Relaxed point defects in InSbO4 (P21/c)

Each is one defect in a periodic cell, named by the atoms that it adds and removes. Nearby atoms may have rearranged, and its site needn't be the most stable one. Unless it was free, the lattice is the bulk crystal's, which may come from another functional.

O in place of one In atom (In11O49Sb12, charge -2, atomic moments summing to 0.9 μB), loosely relaxed in r2SCAN:
72
Lattice="0 9.6028 0 7.8177 4.8014 -5.3008 -9.4456 0 -5.3112" pbc="T T T"
In -1.635 9.594 -10.591
O 1.358 6.206 -8.863
O 1.4 10.94 -8.857
O -1.4 10.455 -8.642
O -1.426 5.609 -8.541
Sb -5.521 4.788 -7.96
Sb 0.183 4.817 -8.019
In -2.621 7.149 -7.995
Sb -5.509 9.577 -7.959
In -2.575 12.131 -8.046
In 3.031 7.225 -7.929
Sb 0.207 9.623 -7.931
In 3.069 12.02 -7.94
O -3.877 8.743 -7.286
O 1.81 13.598 -7.252
O -3.891 3.997 -7.247
O 1.811 8.782 -7.204
O -6.644 3.44 -7.054
O -6.568 8.117 -7.086
O -0.901 3.433 -6.99
O -0.939 8.274 -6.979
O -5.441 5.813 -6.21
O 0.336 5.854 -6.185
O -5.44 10.591 -6.217
O 0.335 10.644 -6.2
O 6.067 10.625 -6.23
O -8.171 6.348 -6.005
O 3.285 6.372 -5.988
O -2.445 11.196 -6.037
O 3.316 11.183 -5.983
O -8.221 1.731 -5.903
O -2.459 6.422 -5.948
In -3.675 9.587 -5.362
Sb -6.574 2.416 -5.304
Sb -0.839 2.397 -5.292
In -3.707 4.832 -5.295
In 2.025 4.76 -5.302
Sb -6.571 7.223 -5.276
Sb -0.819 7.211 -5.271
Sb 4.936 7.179 -5.31
In 2.062 9.614 -5.269
Sb 4.944 12.005 -5.269
O 6.533 12.809 -4.653
O -4.956 3.246 -4.603
O -4.894 7.99 -4.62
O 6.512 8.068 -4.594
O 0.781 3.179 -4.54
O 0.776 8.069 -4.509
O -1.982 3.77 -4.361
O 3.767 3.763 -4.373
O 3.778 8.558 -4.387
O -7.701 3.818 -4.339
O -7.649 8.511 -4.324
O -1.989 8.593 -4.336
O 5.019 6.184 -3.564
O -0.771 10.941 -3.572
O -0.701 6.166 -3.548
O 5.045 10.948 -3.544
O -3.593 0.859 -3.414
O 2.293 5.582 -3.368
O -3.475 5.645 -3.337
O 2.311 10.435 -3.329
In 0.955 2.316 -2.55
Sb -1.871 4.801 -2.633
In 1.11 7.104 -2.643
Sb -2.024 9.691 -2.621
O -0.25 3.977 -1.946
O -0.465 8.576 -1.927
O 0.6 9.428 -1.815
O -3.054 3.464 -1.723
O -3.058 8.25 -1.723
O -1.793 1.111 -1.011

Sb in place of one O atom (In12O47Sb13, charge +1), loosely relaxed in r2SCAN:
72
Lattice="0 9.6028 0 7.8177 4.8014 -5.3008 -9.4456 0 -5.3112" pbc="T T T"
O 1.429 6.245 -8.88
O 1.332 11.033 -8.882
O -1.464 10.197 -8.604
Sb -2.405 5.72 -8.277
In -2.443 8.325 -8.118
Sb 0.366 9.617 -7.952
Sb 0.279 4.826 -7.887
In -2.635 11.913 -7.945
In 3.11 11.993 -7.925
O -3.706 4.234 -7.407
O 2.005 8.859 -7.307
O 1.888 13.575 -7.264
O -6.611 3.381 -7.055
O -6.713 8.213 -7.07
O -4.096 8.764 -7.125
O -0.934 3.289 -7.025
O -0.681 8.201 -6.98
O 6.07 5.808 -6.258
O 6.104 10.6 -6.25
O -5.443 5.798 -6.231
O -5.502 10.607 -6.207
O 0.357 10.605 -6.231
O 0.447 5.802 -6.05
O -2.286 6.167 -6.084
O -8.181 6.417 -5.998
O 3.289 6.382 -6.008
O -2.466 11.076 -6.01
O 3.319 11.161 -5.968
O -8.236 1.633 -5.943
Sb 4.912 7.199 -5.366
Sb -6.557 2.404 -5.299
In 2.11 4.729 -5.283
Sb -0.764 7.149 -5.265
Sb -6.543 7.234 -5.331
In 2.07 9.578 -5.295
Sb -0.833 11.949 -5.294
Sb 4.957 11.935 -5.295
In -3.719 4.849 -5.24
In -3.797 9.634 -5.212
O 6.505 8.159 -4.821
O -4.884 3.214 -4.698
O 0.812 3.153 -4.622
O -4.895 7.947 -4.609
O 0.814 8.057 -4.575
O 6.601 12.689 -4.597
O -7.633 8.615 -4.456
O -1.978 3.736 -4.385
O -7.659 3.819 -4.401
O -1.99 8.514 -4.415
O 3.804 8.583 -4.371
O 3.823 3.719 -4.334
O 4.945 6.157 -3.642
O -0.728 10.925 -3.583
O -0.718 6.176 -3.531
O 5.059 10.926 -3.509
O -3.486 0.789 -3.312
O -3.457 5.647 -3.334
O 2.225 5.571 -3.326
O 2.235 10.431 -3.342
In -4.687 2.404 -2.681
In 1.001 2.368 -2.655
Sb -1.844 4.777 -2.673
Sb 3.848 4.814 -2.657
In 1.036 7.18 -2.677
Sb -1.86 9.555 -2.662
Sb 3.82 9.617 -2.637
O -0.182 3.975 -2.046
O -0.23 8.731 -1.998
O -2.988 3.412 -1.782
O -2.982 8.202 -1.702
In 0.104 4.813 -0.162
In 0.068 9.468 -0.1

Sb in place of one O atom (In12O47Sb13, charge +3), loosely relaxed in r2SCAN:
72
Lattice="0 9.6028 0 7.8177 4.8014 -5.3008 -9.4456 0 -5.3112" pbc="T T T"
O -2.822 12.837 -9.76
O 1.296 11.042 -8.887
O -1.523 10.076 -8.585
Sb -2.403 5.001 -8.098
Sb 0.443 5.019 -8.011
In -2.498 7.995 -8
Sb 0.325 9.62 -7.97
In -2.781 11.589 -7.861
In 3.085 12.004 -7.907
O -3.905 3.997 -7.268
O 1.967 8.874 -7.286
O 1.884 13.594 -7.268
O -4.024 8.893 -7.156
O -6.693 3.436 -7.077
O -1.298 3.428 -7.109
O -0.683 8.101 -7.072
O -6.705 8.226 -7.069
O -2.396 6.264 -6.361
O -5.444 10.698 -6.3
O 0.276 10.678 -6.292
O 6.148 5.741 -6.202
O -5.478 5.803 -6.229
O 6.129 10.633 -6.184
O 0.422 5.805 -6.026
O -8.226 6.427 -6.003
O 3.363 6.375 -6.006
O -8.194 1.643 -5.942
O -2.49 11.061 -5.897
O 3.325 11.23 -5.946
Sb -0.898 2.422 -5.307
Sb -6.504 2.46 -5.345
In 2.116 4.744 -5.305
Sb 4.983 7.133 -5.298
Sb -6.583 7.222 -5.336
Sb -0.737 7.184 -5.288
In 2.074 9.635 -5.31
Sb 4.984 12.019 -5.301
In -3.781 4.965 -5.185
In -3.88 9.645 -5.159
O 0.767 3.19 -4.664
O -4.881 3.307 -4.673
O 6.649 7.96 -4.686
O -4.901 7.905 -4.628
O 0.818 8.102 -4.605
O -2.004 8.504 -4.475
O -7.621 8.66 -4.502
O -7.64 3.787 -4.391
O -2 3.837 -4.397
O 3.858 3.804 -4.358
O 3.852 8.549 -4.365
O -6.13 1.407 -3.695
O -0.748 6.218 -3.558
O 5 10.944 -3.595
O -0.757 10.985 -3.583
O 5.107 6.143 -3.481
O 2.255 5.635 -3.384
O 2.218 10.426 -3.351
O -3.48 0.788 -3.274
O -3.466 5.66 -3.275
In 0.976 2.382 -2.676
In -4.576 2.516 -2.671
In 1.047 7.173 -2.71
Sb -1.844 9.564 -2.692
Sb 3.813 9.606 -2.671
Sb -1.822 4.823 -2.638
Sb 3.81 4.834 -2.645
O -0.211 8.726 -2.078
O -0.16 4.026 -2.028
O -2.884 3.412 -1.708
O -2.944 8.203 -1.726
In 0.194 9.469 -0.239
In 0.1 4.775 -0.101

Sb in place of one O atom (In12O47Sb13, charge +5), loosely relaxed in r2SCAN:
72
Lattice="0 9.6028 0 7.8177 4.8014 -5.3008 -9.4456 0 -5.3112" pbc="T T T"
O -2.863 12.965 -9.748
O 1.355 11.051 -8.9
O -4.273 6.082 -8.784
O 1.277 6.199 -8.824
O -1.455 10.169 -8.635
Sb -2.541 5.244 -8.108
In -2.431 8.229 -8.067
Sb 0.374 9.641 -7.978
In -2.673 11.727 -7.965
Sb 0.468 4.672 -7.927
In 3.124 7.215 -7.904
O 1.981 8.862 -7.287
O -1.045 3.566 -7.156
O -3.823 4.011 -7.246
O 1.993 13.505 -7.177
O -4.042 8.87 -7.141
O -6.7 3.392 -7.022
O -0.69 8.179 -7.046
O -6.736 8.272 -7.025
O -2.439 6.303 -6.355
O 0.337 5.758 -6.266
O 0.338 10.712 -6.3
O -5.429 5.787 -6.211
O 6.138 5.777 -6.224
O -5.5 10.649 -6.227
O 6.176 10.678 -6.218
O -8.259 1.607 -5.952
O 3.362 6.356 -5.96
O -8.201 6.483 -5.995
O -2.442 11.173 -5.999
O 3.379 11.161 -5.972
Sb -6.6 2.381 -5.29
Sb -0.836 2.406 -5.287
In 2.097 4.788 -5.252
Sb -6.537 7.229 -5.343
Sb -0.793 7.167 -5.334
Sb 4.994 7.185 -5.337
In 2.094 9.599 -5.311
Sb 4.974 12.015 -5.294
In -3.8 4.777 -5.16
In -3.807 9.687 -5.212
O 0.833 7.992 -4.686
O 6.666 7.978 -4.717
O -4.95 3.136 -4.599
O 0.781 3.234 -4.63
O -4.978 8.054 -4.572
O -2.029 8.505 -4.469
O -7.671 3.791 -4.387
O -1.991 3.79 -4.411
O -7.736 8.633 -4.365
O 3.825 3.767 -4.314
O 3.853 8.511 -4.321
O -0.691 6.132 -3.651
O -0.732 10.943 -3.611
O 5.046 10.957 -3.578
O -3.412 5.665 -3.354
O 2.229 10.42 -3.368
O -3.5 0.819 -3.303
O 2.282 5.65 -3.338
In 0.986 2.361 -2.674
Sb -1.816 4.805 -2.654
In 1.042 7.199 -2.731
Sb -1.871 9.576 -2.699
Sb 3.792 4.772 -2.6
In -4.635 7.167 -2.637
Sb 3.821 9.631 -2.649
O -0.247 8.707 -2.106
O -0.179 3.984 -2.03
O -2.947 3.439 -1.722
O -2.959 8.238 -1.702
In 0.143 9.453 -0.269
In 0.14 4.806 -0.153

Sb in place of one O atom (In12O47Sb13, charge -1), loosely relaxed in r2SCAN:
72
Lattice="0 9.6028 0 7.8177 4.8014 -5.3008 -9.4456 0 -5.3112" pbc="T T T"
In -1.64 9.587 -10.571
O 1.381 6.144 -8.91
O -1.244 10.732 -8.845
O -1.35 5.541 -8.712
Sb 0.475 9.761 -8.117
Sb 0.274 4.764 -7.969
In -2.611 12.096 -7.984
In -2.903 6.712 -7.909
In 3.097 7.177 -7.944
O -3.925 4.023 -7.299
O 1.982 8.824 -7.275
O 1.879 13.519 -7.274
O -4.223 8.527 -7.235
O -6.702 3.409 -7.037
O -0.912 3.496 -7.004
O -6.838 8.363 -7.019
Sb -1.628 8.814 -7.023
O 4.774 13.145 -6.876
O 0.437 5.822 -6.275
O -5.354 5.9 -6.331
O -5.391 10.675 -6.27
O 0.5 10.842 -6.263
O 6.138 10.681 -6.235
O -8.171 1.527 -6.029
O -8.089 6.309 -6.042
O 3.361 6.336 -6.021
O 3.367 11.133 -6.032
O -2.513 11.411 -5.962
O -2.396 6.068 -5.93
Sb -6.507 7.26 -5.402
Sb -6.573 2.372 -5.331
Sb -0.783 2.441 -5.298
In 2.103 4.768 -5.327
Sb 4.944 7.235 -5.333
In 2.029 9.608 -5.299
In -3.686 9.657 -5.311
Sb 4.926 11.973 -5.266
In -3.725 4.694 -5.241
Sb -0.799 7.101 -5.219
O -4.97 3.199 -4.597
O 6.514 8.012 -4.562
O -4.951 8.132 -4.617
O 6.492 12.904 -4.593
O 0.766 3.324 -4.533
O -7.634 3.816 -4.497
O 0.854 8.009 -4.525
O -7.688 8.503 -4.374
O 3.742 8.551 -4.392
O 3.708 3.647 -4.315
O -1.963 3.706 -4.275
O -2.118 8.363 -4.096
O 4.975 6.022 -3.721
O -6.193 6.174 -3.729
O -0.614 6.061 -3.556
O -0.659 10.879 -3.647
O 5.13 10.908 -3.565
O -3.443 0.874 -3.36
O 2.279 5.612 -3.371
O 2.311 10.509 -3.389
O -3.421 5.635 -3.325
Sb 3.844 4.746 -2.656
In -4.558 7.283 -2.693
Sb 3.865 9.604 -2.68
In 0.993 2.389 -2.645
Sb -1.833 4.78 -2.613
In 1.035 7.174 -2.622
Sb -1.856 9.601 -2.616
O -0.243 3.927 -1.884
O -0.253 8.728 -1.931
O -3.018 3.46 -1.722
O -1.663 1.103 -0.969
In 0.041 9.55 -0.036

Sb in place of one O atom (In12O47Sb13, charge +2, atomic moments summing to 0.8 μB), loosely relaxed in r2SCAN:
72
Lattice="0 9.6028 0 7.8177 4.8014 -5.3008 -9.4456 0 -5.3112" pbc="T T T"
O 1.398 6.216 -8.876
O 1.359 11.015 -8.899
O -1.43 10.254 -8.635
Sb -2.471 5.779 -8.136
In -2.471 8.466 -8.138
Sb 0.378 9.618 -7.959
Sb 0.268 4.789 -7.903
In -2.621 11.942 -7.945
In 3.116 11.997 -7.918
O -3.705 4.237 -7.378
O 1.995 8.834 -7.301
O 1.879 13.565 -7.263
O -6.742 8.242 -7.056
O -4.132 8.717 -7.106
O -0.94 3.311 -7.012
O -6.633 3.386 -7.036
O -0.724 8.194 -7.02
O -5.432 5.8 -6.241
O 6.111 5.798 -6.234
O -5.493 10.623 -6.219
O 0.363 10.606 -6.243
O 0.424 5.812 -6.101
O -2.316 6.17 -6.083
O -8.173 6.42 -6.015
O 3.313 6.357 -5.997
O -2.455 11.056 -6.031
O 3.35 11.155 -5.97
O -8.244 1.617 -5.943
Sb 4.931 7.193 -5.361
Sb -6.568 2.39 -5.29
In 2.095 4.726 -5.293
Sb -6.54 7.23 -5.339
Sb -0.762 7.167 -5.278
In 2.09 9.584 -5.305
Sb -0.835 11.941 -5.291
Sb 4.978 11.953 -5.294
In -3.751 4.818 -5.202
In -3.805 9.642 -5.207
O 6.543 8.132 -4.81
O -4.9 3.184 -4.672
O 0.804 3.156 -4.627
O -4.918 7.972 -4.596
O 0.822 8.057 -4.599
O 6.6 12.791 -4.568
O -1.993 3.725 -4.382
O -7.669 3.806 -4.397
O -1.996 8.509 -4.423
O -7.677 8.589 -4.439
O 3.817 8.567 -4.359
O 3.815 3.696 -4.318
O 4.97 6.121 -3.64
O -0.712 6.165 -3.565
O -0.721 10.916 -3.584
O 5.11 10.908 -3.521
O 2.252 10.445 -3.357
O -3.477 0.793 -3.308
O 2.227 5.57 -3.342
O -3.451 5.655 -3.33
In -4.702 2.378 -2.657
In 1.003 2.366 -2.666
Sb -1.842 4.78 -2.672
Sb 3.831 4.798 -2.656
In 1.041 7.175 -2.698
Sb -1.856 9.552 -2.663
Sb 3.819 9.619 -2.638
O -0.185 3.969 -2.056
O -0.232 8.712 -2.02
O -2.984 3.414 -1.767
O -2.981 8.216 -1.694
O -1.683 5.821 -0.945
In 0.133 4.806 -0.187
In 0.101 9.465 -0.141

Sb in place of one O atom (In12O47Sb13, charge +4, atomic moments summing to 0.8 μB), loosely relaxed in r2SCAN:
72
Lattice="0 9.6028 0 7.8177 4.8014 -5.3008 -9.4456 0 -5.3112" pbc="T T T"
O -2.836 12.946 -9.745
O 1.428 6.254 -8.853
O 1.294 11.081 -8.876
O -1.492 10.122 -8.594
Sb -2.542 5.201 -8.196
In -2.456 8.181 -8.006
Sb 0.364 9.632 -7.973
Sb 0.385 4.81 -7.945
In -2.684 11.708 -7.914
In 3.114 11.973 -7.91
O -3.843 4.03 -7.279
O 2.019 8.913 -7.31
O 1.919 13.556 -7.241
O -6.686 3.384 -7.051
O -1.109 3.464 -7.106
O -0.649 8.11 -7.091
O -4.082 8.814 -7.131
O -6.743 8.253 -7.047
O -2.432 6.306 -6.393
O 0.307 10.657 -6.274
O -5.47 5.774 -6.213
O 6.147 5.758 -6.212
O -5.491 10.644 -6.235
O 6.153 10.657 -6.19
O 0.352 5.746 -6.123
O 3.365 6.367 -5.977
O -8.227 6.475 -5.987
O -2.463 11.095 -5.962
O -8.24 1.645 -5.931
O 3.354 11.195 -5.945
Sb -6.551 2.415 -5.296
Sb -0.86 2.408 -5.303
In 2.11 4.754 -5.291
Sb -6.555 7.228 -5.339
Sb -0.767 7.171 -5.321
Sb 4.995 7.17 -5.325
In 2.084 9.611 -5.306
Sb 4.982 12.015 -5.289
In -3.769 4.872 -5.185
In -3.838 9.654 -5.19
O -4.884 3.196 -4.659
O 0.843 8.021 -4.664
O 6.662 7.963 -4.679
O 0.789 3.193 -4.641
O -4.918 7.95 -4.606
O -2.002 8.514 -4.488
O -7.623 3.839 -4.415
O -1.989 3.814 -4.408
O -7.65 8.662 -4.448
O 3.845 3.779 -4.331
O 3.863 8.54 -4.343
O -0.722 6.181 -3.607
O -0.761 10.974 -3.587
O 5.049 10.957 -3.559
O 5.115 6.097 -3.486
O 2.26 5.628 -3.366
O 2.22 10.42 -3.352
O -3.509 0.785 -3.289
O -3.43 5.679 -3.325
In 0.973 2.371 -2.67
Sb -1.82 4.818 -2.65
In 1.041 7.173 -2.724
Sb -1.868 9.571 -2.692
Sb 3.814 9.622 -2.653
In -4.647 2.452 -2.637
Sb 3.78 4.785 -2.613
O -0.234 8.711 -2.112
O -0.165 4.02 -2.029
O -2.911 3.425 -1.724
O -2.956 8.218 -1.706
In 0.213 9.442 -0.287
In 0.123 4.792 -0.123

In in place of one O atom (In13O47Sb12, charge +1), loosely relaxed in r2SCAN:
72
Lattice="0 9.6028 0 7.8177 4.8014 -5.3008 -9.4456 0 -5.3112" pbc="T T T"
O 1.318 6.245 -8.879
O -1.394 5.559 -8.661
O -1.518 10.42 -8.636
Sb 0.605 9.386 -8.257
Sb 0.25 4.775 -7.968
In -2.635 12.126 -8.015
In -2.859 6.849 -7.917
In 3.125 7.198 -7.902
In 3.127 11.955 -7.932
O -3.87 4.069 -7.32
O 2.283 8.979 -7.287
O 1.895 13.592 -7.308
O -6.544 3.216 -7.197
O -3.786 8.794 -7.198
O -6.565 8.158 -7.112
O -0.891 3.39 -7.033
In -1.623 9.344 -6.792
O 0.345 5.81 -6.268
O -5.489 5.737 -6.227
O 6.081 5.775 -6.164
O -5.463 10.523 -6.218
O 6.034 10.592 -6.203
O 0.192 10.536 -6.075
O -8.209 1.561 -6.022
O -2.493 6.229 -5.984
O -8.251 6.465 -5.987
O -2.464 11.136 -5.991
O 3.319 6.412 -5.949
O 3.272 11.232 -5.946
Sb -6.56 2.346 -5.4
Sb -6.565 7.187 -5.366
Sb -0.785 2.431 -5.256
In -3.748 4.735 -5.271
In 2.086 4.804 -5.324
Sb -0.845 7.149 -5.293
Sb 4.978 7.207 -5.307
In 2.035 9.61 -5.267
In 7.75 9.62 -5.278
Sb 4.931 12.005 -5.305
In -3.955 9.668 -5.068
O -7.542 3.937 -4.833
O 6.573 12.831 -4.662
O -4.919 3.115 -4.647
O 0.843 3.238 -4.604
O -4.92 7.922 -4.631
O 0.863 7.961 -4.623
O 6.606 7.934 -4.504
O -1.954 3.766 -4.392
O 3.833 3.816 -4.43
O -7.637 8.605 -4.423
O 3.886 8.63 -4.426
O -2.027 8.651 -4.34
O -6.428 6.222 -3.614
O -0.716 6.173 -3.579
O 4.903 6.188 -3.568
O -0.752 11.043 -3.5
O 5.053 11.026 -3.531
O 2.211 5.525 -3.309
O -3.441 5.603 -3.345
O 2.294 10.367 -3.307
O -3.498 0.848 -3.238
In 1.029 2.389 -2.662
Sb 3.859 4.742 -2.668
In 1.056 7.198 -2.674
Sb 3.97 9.585 -2.692
Sb -1.826 4.781 -2.645
Sb -1.838 9.609 -2.613
O -0.188 8.789 -1.996
O -0.186 4.009 -1.945
O -2.871 3.349 -1.751
O -2.966 8.198 -1.741
In 0.052 9.557 -0.041

In in place of one O atom (In13O47Sb12, charge +3), loosely relaxed in r2SCAN:
72
Lattice="0 9.6028 0 7.8177 4.8014 -5.3008 -9.4456 0 -5.3112" pbc="T T T"
O -2.831 12.886 -9.771
O 1.314 6.248 -8.816
O 1.269 11.077 -8.847
O -1.528 10.118 -8.56
In -2.454 5.169 -8.186
In -2.49 8.046 -7.974
Sb 0.289 4.782 -7.944
In 3.124 7.228 -7.914
Sb 0.321 9.623 -7.95
In -2.723 11.727 -7.887
In 3.096 11.97 -7.902
O 1.985 8.895 -7.296
O 1.877 13.573 -7.266
O -3.881 3.979 -7.244
O -1.004 3.373 -7.082
O -0.676 8.123 -7.06
O -4.049 8.883 -7.137
O -6.681 3.383 -7.045
O -6.726 8.226 -7.038
O 0.297 5.723 -6.162
O 6.128 5.746 -6.194
O -5.475 5.766 -6.199
O -2.44 6.391 -6.245
O -5.521 10.623 -6.195
O 0.304 10.611 -6.223
O 6.116 10.637 -6.182
O 3.335 6.366 -5.958
O -8.238 6.472 -5.963
O -8.255 1.638 -5.931
O -2.47 11.114 -5.933
O 3.331 11.194 -5.938
Sb -6.578 2.417 -5.283
Sb -0.843 2.388 -5.286
In 2.079 4.759 -5.294
Sb 4.977 7.149 -5.292
Sb -6.552 7.207 -5.323
Sb -0.814 7.158 -5.297
In 2.076 9.583 -5.291
Sb 4.969 12.014 -5.284
In -3.754 4.845 -5.208
In -3.829 9.653 -5.175
O 0.832 7.97 -4.657
O 6.635 7.984 -4.664
O -4.915 3.175 -4.618
O 0.802 3.186 -4.624
O -4.913 7.94 -4.6
O -1.975 3.803 -4.4
O 3.84 3.79 -4.355
O -7.643 3.851 -4.41
O -1.988 8.553 -4.444
O -7.642 8.655 -4.434
O 3.846 8.542 -4.331
O -0.741 6.174 -3.576
O -0.757 10.985 -3.552
O 5.14 6.116 -3.5
O 5.01 10.972 -3.546
O -3.52 0.791 -3.269
O -3.466 5.637 -3.312
O 2.274 5.602 -3.343
O 2.2 10.4 -3.333
In 0.988 2.393 -2.652
In 1.038 7.149 -2.706
Sb -1.87 9.574 -2.674
Sb -1.845 4.796 -2.636
Sb 3.838 4.774 -2.618
Sb 3.807 9.623 -2.636
O -0.227 8.712 -2.09
O -0.181 4.021 -2.001
O -2.931 3.396 -1.708
O -2.962 8.203 -1.713
In 0.189 9.441 -0.252
In 0.081 4.806 -0.084

In in place of one O atom (In13O47Sb12, charge +5), loosely relaxed in r2SCAN:
72
Lattice="0 9.6028 0 7.8177 4.8014 -5.3008 -9.4456 0 -5.3112" pbc="T T T"
O -2.79 12.972 -9.717
O 1.269 11.123 -8.856
O -4.211 6.1 -8.783
O 1.253 6.269 -8.786
O -1.493 10.141 -8.616
In -2.566 4.927 -8.122
In -2.548 7.918 -7.985
Sb 0.314 9.645 -7.975
Sb 0.535 4.694 -7.924
Sb -5.626 4.754 -7.893
In 3.138 7.261 -7.887
In -2.783 11.573 -7.911
O -1.041 3.633 -7.275
O 1.977 8.933 -7.312
O -4.002 3.826 -7.173
O -3.932 9.094 -7.206
O 2.06 13.525 -7.191
O -0.71 8.154 -7.091
O -6.738 3.39 -7.037
O -6.686 8.235 -7.042
O -2.372 6.29 -6.412
O 0.293 10.703 -6.278
O 0.373 5.734 -6.241
O 6.149 5.742 -6.23
O -5.455 5.77 -6.185
O -5.544 10.631 -6.207
O 6.157 10.696 -6.198
O 3.373 6.386 -5.959
O -8.249 6.548 -5.969
O 3.356 11.188 -5.963
O -8.286 1.63 -5.906
O -2.446 11.226 -5.939
Sb -0.784 7.163 -5.359
Sb -6.602 2.409 -5.289
Sb -0.824 2.411 -5.253
Sb -6.548 7.217 -5.337
Sb 5.026 7.161 -5.319
In 2.09 9.609 -5.312
Sb 4.964 12.051 -5.315
In -3.782 4.756 -5.199
In 2.123 4.803 -5.249
In -3.823 9.693 -5.194
O 0.858 7.975 -4.719
O 6.681 7.974 -4.686
O -4.936 3.125 -4.585
O 0.809 3.229 -4.635
O -4.954 8.013 -4.603
O -2 8.539 -4.503
O -1.955 3.825 -4.423
O 3.86 3.823 -4.351
O -7.619 3.871 -4.43
O -7.672 8.742 -4.398
O 3.878 8.527 -4.319
O -0.702 6.163 -3.649
O -0.743 10.987 -3.57
O 4.961 11.013 -3.613
O -3.421 5.641 -3.374
O -3.508 0.821 -3.296
O 2.31 5.644 -3.327
O 2.184 10.396 -3.345
In 1.056 7.182 -2.751
Sb -1.872 9.573 -2.715
Sb 3.805 9.638 -2.657
In 0.977 2.386 -2.646
Sb -1.808 4.826 -2.649
In -4.667 7.112 -2.642
O -0.23 8.705 -2.161
O -0.156 4.046 -2.016
O -2.905 3.433 -1.719
O -2.94 8.209 -1.741
In 0.193 9.413 -0.332
In 0.108 4.825 -0.101

In in place of one O atom (In13O47Sb12, charge +2, atomic moments summing to 0.8 μB), loosely relaxed in r2SCAN:
72
Lattice="0 9.6028 0 7.8177 4.8014 -5.3008 -9.4456 0 -5.3112" pbc="T T T"
O 1.347 6.203 -8.885
O -1.383 5.551 -8.664
O -1.429 10.412 -8.619
Sb 0.505 9.582 -8.183
Sb 0.261 4.762 -7.98
In -2.636 12.14 -8.015
In -2.855 6.832 -7.943
In 3.097 7.199 -7.905
O -3.872 4.073 -7.309
O 2.083 8.895 -7.273
O 1.903 13.587 -7.307
O -3.799 8.787 -7.189
O -6.603 3.298 -7.119
O -0.884 3.379 -7.052
O -6.57 8.168 -7.121
In -1.717 9.289 -6.728
O 0.348 5.79 -6.262
O -5.467 5.759 -6.225
O 6.093 5.793 -6.196
O 0.214 10.54 -6.163
O -5.487 10.559 -6.246
O 6.057 10.582 -6.204
O -8.22 1.593 -6.005
O -2.468 6.266 -5.989
O -8.217 6.424 -5.982
O 3.314 6.404 -5.959
O -2.459 11.133 -6.003
O 3.301 11.203 -5.982
Sb -6.575 2.367 -5.36
Sb -6.547 7.21 -5.38
Sb -0.78 2.44 -5.276
In -3.747 4.747 -5.27
In 2.108 4.783 -5.328
Sb -0.808 7.094 -5.261
Sb 4.97 7.202 -5.32
In 2.048 9.612 -5.261
In 7.767 9.591 -5.295
Sb 4.945 11.988 -5.308
In -4.013 9.746 -5.055
O 6.588 12.82 -4.666
O -4.906 3.102 -4.648
O 0.858 3.214 -4.624
O -7.596 3.887 -4.632
O -4.906 7.956 -4.645
O 0.852 7.963 -4.617
O 6.591 7.943 -4.508
O -1.946 3.773 -4.407
O 3.83 3.773 -4.405
O -7.639 8.601 -4.438
O -2.008 8.644 -4.4
O 3.874 8.62 -4.424
O 4.909 6.168 -3.589
O -6.389 6.267 -3.611
O -0.723 11.012 -3.557
O -0.719 6.163 -3.546
O 5.101 10.997 -3.537
O 2.215 5.527 -3.322
O -3.461 5.582 -3.34
O 2.315 10.398 -3.323
O -3.477 0.852 -3.232
In 1.038 2.387 -2.665
Sb 3.856 4.748 -2.66
In -4.64 7.201 -2.652
In 1.06 7.183 -2.66
Sb 3.973 9.589 -2.7
Sb -1.84 4.766 -2.64
Sb -1.817 9.605 -2.639
O -0.206 3.973 -1.952
O -0.17 8.795 -2.007
O -2.931 3.373 -1.751
O -2.935 8.196 -1.749
In 0.047 9.57 -0.049

In in place of one O atom (In13O47Sb12, charge +4, atomic moments summing to 0.8 μB), loosely relaxed in r2SCAN:
72
Lattice="0 9.6028 0 7.8177 4.8014 -5.3008 -9.4456 0 -5.3112" pbc="T T T"
O -2.807 12.925 -9.75
O 1.288 11.097 -8.861
O -4.25 6.119 -8.799
O 1.288 6.258 -8.814
O -1.496 10.139 -8.604
In -2.486 5.02 -8.153
In -2.525 7.93 -7.988
Sb 0.32 9.637 -7.971
Sb 0.427 4.734 -7.939
In 3.136 7.247 -7.907
In -2.761 11.626 -7.906
O 1.974 8.905 -7.307
O -1.008 3.483 -7.171
O -3.934 3.897 -7.216
O -3.951 9.043 -7.199
O 1.985 13.558 -7.239
O -6.697 3.39 -7.056
O -0.703 8.15 -7.078
O -6.677 8.219 -7.053
O -2.401 6.334 -6.323
O 0.302 10.665 -6.261
O 0.336 5.738 -6.217
O -5.456 5.767 -6.197
O 6.139 5.755 -6.222
O -5.539 10.622 -6.204
O 6.141 10.673 -6.197
O 3.357 6.384 -5.964
O -8.232 6.509 -5.98
O 3.347 11.204 -5.962
O -8.266 1.642 -5.933
O -2.453 11.185 -5.935
Sb -6.586 2.42 -5.299
Sb -0.825 2.42 -5.29
In 2.111 4.788 -5.279
Sb -6.543 7.211 -5.336
Sb -0.796 7.17 -5.333
Sb 5.004 7.163 -5.312
In 2.087 9.609 -5.314
Sb 4.972 12.044 -5.311
In -3.764 4.796 -5.211
In -3.819 9.682 -5.194
O 0.85 7.979 -4.698
O 6.66 7.987 -4.686
O -4.92 3.148 -4.608
O 0.814 3.22 -4.641
O -4.926 7.983 -4.619
O -1.991 8.552 -4.477
O -1.957 3.825 -4.42
O 3.859 3.821 -4.367
O -7.627 3.862 -4.428
O -7.659 8.692 -4.421
O 3.866 8.544 -4.335
O -0.715 6.175 -3.618
O -0.743 10.998 -3.579
O 4.971 11.009 -3.593
O -3.507 0.812 -3.29
O -3.44 5.64 -3.349
O 2.297 5.628 -3.341
O 2.192 10.397 -3.346
In 0.988 2.397 -2.663
In 1.054 7.178 -2.737
Sb -1.858 9.586 -2.707
Sb 3.811 9.636 -2.656
Sb -1.821 4.815 -2.648
Sb 3.842 4.773 -2.611
In -4.676 7.155 -2.635
O -0.216 8.724 -2.127
O -0.165 4.037 -2.013
O -2.915 3.42 -1.721
O -2.937 8.217 -1.74
In 0.179 9.45 -0.287
In 0.098 4.821 -0.097
